Relaxed structures from a DFT study of CH2NH2 adsorbed on N-terminated ε-TaN(10-11)

They can include metastable forms and reference structures, such as a clean host or a free molecule. Learned potentials proposed many of the starting structures, and made any amorphous part.

A slab (CH4N49Ta48), relaxed in rev-vdW-DF2 with the first 56 atoms held:
102
Lattice="10.7408 0 0 0 10.4199 0 0 0 25" pbc="T T F"
N 3.712 1.023 6
N 9.083 3.628 6
N 3.712 6.233 6
N 9.083 8.838 6
Ta 5.541 0 6.553
Ta 0.17 2.605 6.553
Ta 5.541 5.21 6.553
Ta 0.17 7.815 6.553
Ta 2.224 0 6.961
N 7.594 0.559 6.961
Ta 7.594 2.605 6.961
N 2.224 3.164 6.961
Ta 2.224 5.21 6.961
N 7.594 5.769 6.961
Ta 7.594 7.815 6.961
N 2.224 8.374 6.961
Ta 9.648 0 7.369
Ta 4.277 2.605 7.369
Ta 9.648 5.21 7.369
Ta 4.277 7.815 7.369
N 0.735 1.023 7.922
N 6.106 3.628 7.922
N 0.735 6.233 7.922
N 6.106 8.838 7.922
N 5.292 1.023 8.447
N 10.662 3.628 8.447
N 5.292 6.233 8.447
N 10.662 8.838 8.447
Ta 7.12 0 9
Ta 1.75 2.605 9
Ta 7.12 5.21 9
Ta 1.75 7.815 9
Ta 3.803 0 9.408
N 9.174 0.559 9.408
Ta 9.174 2.605 9.408
N 3.803 3.164 9.408
Ta 3.803 5.21 9.408
N 9.174 5.769 9.408
Ta 9.174 7.815 9.408
N 3.803 8.374 9.408
Ta 0.486 0 9.816
Ta 5.857 2.605 9.816
Ta 0.486 5.21 9.816
Ta 5.857 7.815 9.816
N 2.315 1.023 10.369
N 7.685 3.628 10.369
N 2.315 6.233 10.369
N 7.685 8.838 10.369
N 6.872 1.023 10.894
N 1.501 3.628 10.894
N 6.872 6.233 10.894
N 1.501 8.838 10.894
Ta 8.7 0 11.447
Ta 3.33 2.605 11.447
Ta 8.7 5.21 11.447
Ta 3.33 7.815 11.447
Ta 0.019 2.591 11.847
Ta 5.39 5.197 11.849
N 0.019 0.552 11.86
N 5.385 3.156 11.854
N 0.007 5.757 11.855
Ta 0.017 7.798 11.852
N 5.37 8.368 11.866
Ta 5.389 10.407 11.852
Ta 2.08 0.003 12.275
Ta 7.439 2.609 12.261
Ta 2.063 5.203 12.262
Ta 7.424 7.812 12.277
N 3.899 1.031 12.785
N 9.274 3.626 12.792
N 3.907 6.231 12.8
N 9.271 8.838 12.8
N 8.423 1.008 13.32
N 3.046 3.604 13.318
N 8.409 6.212 13.342
N 3.033 8.799 13.394
Ta 10.356 0.026 13.933
Ta 4.98 2.595 13.925
Ta 10.339 5.221 13.935
Ta 4.953 7.809 13.942
Ta 6.898 0.001 14.249
Ta 1.461 7.773 14.246
N 1.623 0.616 14.295
Ta 1.498 2.617 14.269
N 7.007 3.188 14.312
Ta 6.867 5.192 14.271
N 1.628 5.767 14.32
N 6.992 8.404 14.336
Ta 3.708 0.015 14.647
Ta 9.1 2.631 14.594
Ta 3.73 5.201 14.586
Ta 9.098 7.853 14.599
N 5.424 0.973 15.132
N 10.737 3.58 15.165
N 5.369 6.155 15.167
N 0.012 8.791 15.164
C 4.405 8.867 16.271
H 4.057 7.859 16.513
H 5.386 9.053 16.72
N 3.422 9.884 16.737
H 2.519 9.501 17.03
H 3.79 0.105 17.443

A slab (CH4N49Ta48), relaxed in rev-vdW-DF2 with the first 56 atoms held:
102
Lattice="10.7408 0 0 0 10.4199 0 0 0 25" pbc="T T F"
N 3.712 1.023 6
N 9.083 3.628 6
N 3.712 6.233 6
N 9.083 8.838 6
Ta 5.541 0 6.553
Ta 0.17 2.605 6.553
Ta 5.541 5.21 6.553
Ta 0.17 7.815 6.553
Ta 2.224 0 6.961
N 7.594 0.559 6.961
Ta 7.594 2.605 6.961
N 2.224 3.164 6.961
Ta 2.224 5.21 6.961
N 7.594 5.769 6.961
Ta 7.594 7.815 6.961
N 2.224 8.374 6.961
Ta 9.648 0 7.369
Ta 4.277 2.605 7.369
Ta 9.648 5.21 7.369
Ta 4.277 7.815 7.369
N 0.735 1.023 7.922
N 6.106 3.628 7.922
N 0.735 6.233 7.922
N 6.106 8.838 7.922
N 5.292 1.023 8.447
N 10.662 3.628 8.447
N 5.292 6.233 8.447
N 10.662 8.838 8.447
Ta 7.12 0 9
Ta 1.75 2.605 9
Ta 7.12 5.21 9
Ta 1.75 7.815 9
Ta 3.803 0 9.408
N 9.174 0.559 9.408
Ta 9.174 2.605 9.408
N 3.803 3.164 9.408
Ta 3.803 5.21 9.408
N 9.174 5.769 9.408
Ta 9.174 7.815 9.408
N 3.803 8.374 9.408
Ta 0.486 0 9.816
Ta 5.857 2.605 9.816
Ta 0.486 5.21 9.816
Ta 5.857 7.815 9.816
N 2.315 1.023 10.369
N 7.685 3.628 10.369
N 2.315 6.233 10.369
N 7.685 8.838 10.369
N 6.872 1.023 10.894
N 1.501 3.628 10.894
N 6.872 6.233 10.894
N 1.501 8.838 10.894
Ta 8.7 0 11.447
Ta 3.33 2.605 11.447
Ta 8.7 5.21 11.447
Ta 3.33 7.815 11.447
Ta 0.023 2.586 11.85
Ta 5.382 5.207 11.842
N 0.012 5.765 11.841
Ta 0.014 7.808 11.85
Ta 5.384 10.412 11.843
N 0.011 0.547 11.858
N 5.38 3.168 11.856
N 5.387 8.372 11.857
Ta 7.437 2.609 12.271
Ta 2.069 5.207 12.264
Ta 7.443 7.812 12.275
Ta 2.066 10.414 12.264
N 3.902 1.026 12.791
N 9.278 3.623 12.787
N 3.901 6.234 12.788
N 9.265 8.844 12.795
N 8.409 0.999 13.328
N 3.043 3.6 13.339
N 3.038 8.814 13.337
N 8.442 6.196 13.373
Ta 10.343 0.011 13.934
Ta 4.982 2.643 13.937
Ta 10.381 5.223 13.898
Ta 4.976 7.845 13.934
Ta 6.848 0.015 14.259
N 1.631 0.588 14.318
Ta 1.49 2.597 14.266
N 7.024 3.208 14.346
N 1.649 5.801 14.319
Ta 1.47 7.812 14.257
N 6.979 8.434 14.283
Ta 6.874 5.214 14.375
Ta 3.727 0.04 14.59
Ta 9.122 2.608 14.58
Ta 3.736 5.247 14.591
Ta 9.074 7.793 14.659
N 5.365 0.995 15.16
N 10.736 3.599 15.162
N 5.314 6.245 15.188
N 10.733 8.79 15.151
C 7.91 5.829 16.395
H 8.828 5.265 16.61
N 8.222 7.277 16.655
H 7.339 7.792 16.763
H 7.122 5.489 17.092
H 8.78 7.424 17.503

A slab (CH4N49Ta48), relaxed in rev-vdW-DF2 with the first 56 atoms held:
102
Lattice="10.7408 0 0 0 10.4199 0 0 0 25" pbc="T T F"
N 3.712 1.023 6
N 9.083 3.628 6
N 3.712 6.233 6
N 9.083 8.838 6
Ta 5.541 0 6.553
Ta 0.17 2.605 6.553
Ta 5.541 5.21 6.553
Ta 0.17 7.815 6.553
Ta 2.224 0 6.961
N 7.594 0.559 6.961
Ta 7.594 2.605 6.961
N 2.224 3.164 6.961
Ta 2.224 5.21 6.961
N 7.594 5.769 6.961
Ta 7.594 7.815 6.961
N 2.224 8.374 6.961
Ta 9.648 0 7.369
Ta 4.277 2.605 7.369
Ta 9.648 5.21 7.369
Ta 4.277 7.815 7.369
N 0.735 1.023 7.922
N 6.106 3.628 7.922
N 0.735 6.233 7.922
N 6.106 8.838 7.922
N 5.292 1.023 8.447
N 10.662 3.628 8.447
N 5.292 6.233 8.447
N 10.662 8.838 8.447
Ta 7.12 0 9
Ta 1.75 2.605 9
Ta 7.12 5.21 9
Ta 1.75 7.815 9
Ta 3.803 0 9.408
N 9.174 0.559 9.408
Ta 9.174 2.605 9.408
N 3.803 3.164 9.408
Ta 3.803 5.21 9.408
N 9.174 5.769 9.408
Ta 9.174 7.815 9.408
N 3.803 8.374 9.408
Ta 0.486 0 9.816
Ta 5.857 2.605 9.816
Ta 0.486 5.21 9.816
Ta 5.857 7.815 9.816
N 2.315 1.023 10.369
N 7.685 3.628 10.369
N 2.315 6.233 10.369
N 7.685 8.838 10.369
N 6.872 1.023 10.894
N 1.501 3.628 10.894
N 6.872 6.233 10.894
N 1.501 8.838 10.894
Ta 8.7 0 11.447
Ta 3.33 2.605 11.447
Ta 8.7 5.21 11.447
Ta 3.33 7.815 11.447
Ta 0.024 2.583 11.849
N 0.014 5.765 11.839
Ta 0.013 7.809 11.849
Ta 5.383 10.413 11.843
N 0.01 0.543 11.861
N 5.382 3.166 11.859
Ta 5.393 5.205 11.857
N 5.385 8.372 11.857
Ta 7.436 2.608 12.272
Ta 2.07 5.207 12.265
Ta 7.442 7.814 12.268
Ta 2.065 10.415 12.266
N 3.901 1.028 12.793
N 9.279 3.62 12.784
N 3.904 6.234 12.794
N 9.258 8.836 12.809
N 8.41 1 13.33
N 3.042 3.602 13.337
N 8.445 6.198 13.341
N 3.032 8.812 13.339
Ta 10.341 0.002 13.94
Ta 4.982 2.644 13.939
Ta 10.377 5.209 13.896
Ta 4.971 7.847 13.936
Ta 6.849 0.017 14.253
N 1.629 0.583 14.32
Ta 1.495 2.593 14.27
N 7.02 3.218 14.342
N 1.646 5.798 14.322
Ta 1.458 7.809 14.259
N 6.963 8.433 14.273
Ta 6.905 5.237 14.358
Ta 3.727 0.038 14.59
Ta 9.113 2.623 14.583
Ta 3.742 5.243 14.595
Ta 9.027 7.774 14.673
N 10.722 8.773 15.149
N 5.366 0.994 15.159
N 0.003 3.593 15.162
N 5.326 6.239 15.182
C 8.051 6.162 16.372
H 8.934 5.604 16.705
N 8.245 7.6 16.722
H 7.346 8.076 16.828
H 7.165 5.762 16.895
H 8.832 7.776 17.542

A slab (CH4N49Ta48), relaxed in rev-vdW-DF2 with the first 56 atoms held:
102
Lattice="10.7408 0 0 0 10.4199 0 0 0 25" pbc="T T F"
N 3.712 1.023 6
N 9.083 3.628 6
N 3.712 6.233 6
N 9.083 8.838 6
Ta 5.541 0 6.553
Ta 0.17 2.605 6.553
Ta 5.541 5.21 6.553
Ta 0.17 7.815 6.553
Ta 2.224 0 6.961
N 7.594 0.559 6.961
Ta 7.594 2.605 6.961
N 2.224 3.164 6.961
Ta 2.224 5.21 6.961
N 7.594 5.769 6.961
Ta 7.594 7.815 6.961
N 2.224 8.374 6.961
Ta 9.648 0 7.369
Ta 4.277 2.605 7.369
Ta 9.648 5.21 7.369
Ta 4.277 7.815 7.369
N 0.735 1.023 7.922
N 6.106 3.628 7.922
N 0.735 6.233 7.922
N 6.106 8.838 7.922
N 5.292 1.023 8.447
N 10.662 3.628 8.447
N 5.292 6.233 8.447
N 10.662 8.838 8.447
Ta 7.12 0 9
Ta 1.75 2.605 9
Ta 7.12 5.21 9
Ta 1.75 7.815 9
Ta 3.803 0 9.408
N 9.174 0.559 9.408
Ta 9.174 2.605 9.408
N 3.803 3.164 9.408
Ta 3.803 5.21 9.408
N 9.174 5.769 9.408
Ta 9.174 7.815 9.408
N 3.803 8.374 9.408
Ta 0.486 0 9.816
Ta 5.857 2.605 9.816
Ta 0.486 5.21 9.816
Ta 5.857 7.815 9.816
N 2.315 1.023 10.369
N 7.685 3.628 10.369
N 2.315 6.233 10.369
N 7.685 8.838 10.369
N 6.872 1.023 10.894
N 1.501 3.628 10.894
N 6.872 6.233 10.894
N 1.501 8.838 10.894
Ta 8.7 0 11.447
Ta 3.33 2.605 11.447
Ta 8.7 5.21 11.447
Ta 3.33 7.815 11.447
N 0.007 0.557 11.845
Ta 5.385 5.201 11.842
Ta 5.386 10.413 11.841
Ta 0.009 2.6 11.854
N 5.391 3.161 11.859
N 0.013 5.758 11.856
Ta 0.023 7.797 11.851
N 5.378 8.373 11.853
Ta 7.452 2.603 12.28
Ta 2.067 5.203 12.263
Ta 7.436 7.82 12.27
Ta 2.067 10.416 12.264
N 3.902 1.019 12.789
N 9.264 3.646 12.787
N 3.902 6.233 12.79
N 9.277 8.833 12.787
N 3.046 3.602 13.334
N 8.411 6.208 13.324
N 3.044 8.81 13.34
N 8.425 0.977 13.399
Ta 10.379 0.008 13.907
Ta 4.989 2.632 13.935
Ta 10.347 5.209 13.926
Ta 4.983 7.841 13.935
N 1.646 0.587 14.323
Ta 1.485 2.598 14.255
N 6.979 3.238 14.27
Ta 6.853 5.224 14.257
N 1.632 5.794 14.315
Ta 1.492 7.803 14.266
N 7.022 8.392 14.35
Ta 6.857 10.399 14.354
Ta 3.732 0.032 14.588
Ta 3.726 5.246 14.591
Ta 9.121 7.814 14.576
Ta 9.103 2.575 14.706
N 5.318 1.018 15.184
N 0.01 3.573 15.158
N 5.362 6.198 15.162
N 10.736 8.797 15.166
N 7.73 0.339 16.471
C 8.203 1.771 16.61
H 8.541 10.146 16.619
H 7.308 2.363 16.858
H 7.031 0.107 17.189
H 8.899 1.843 17.465
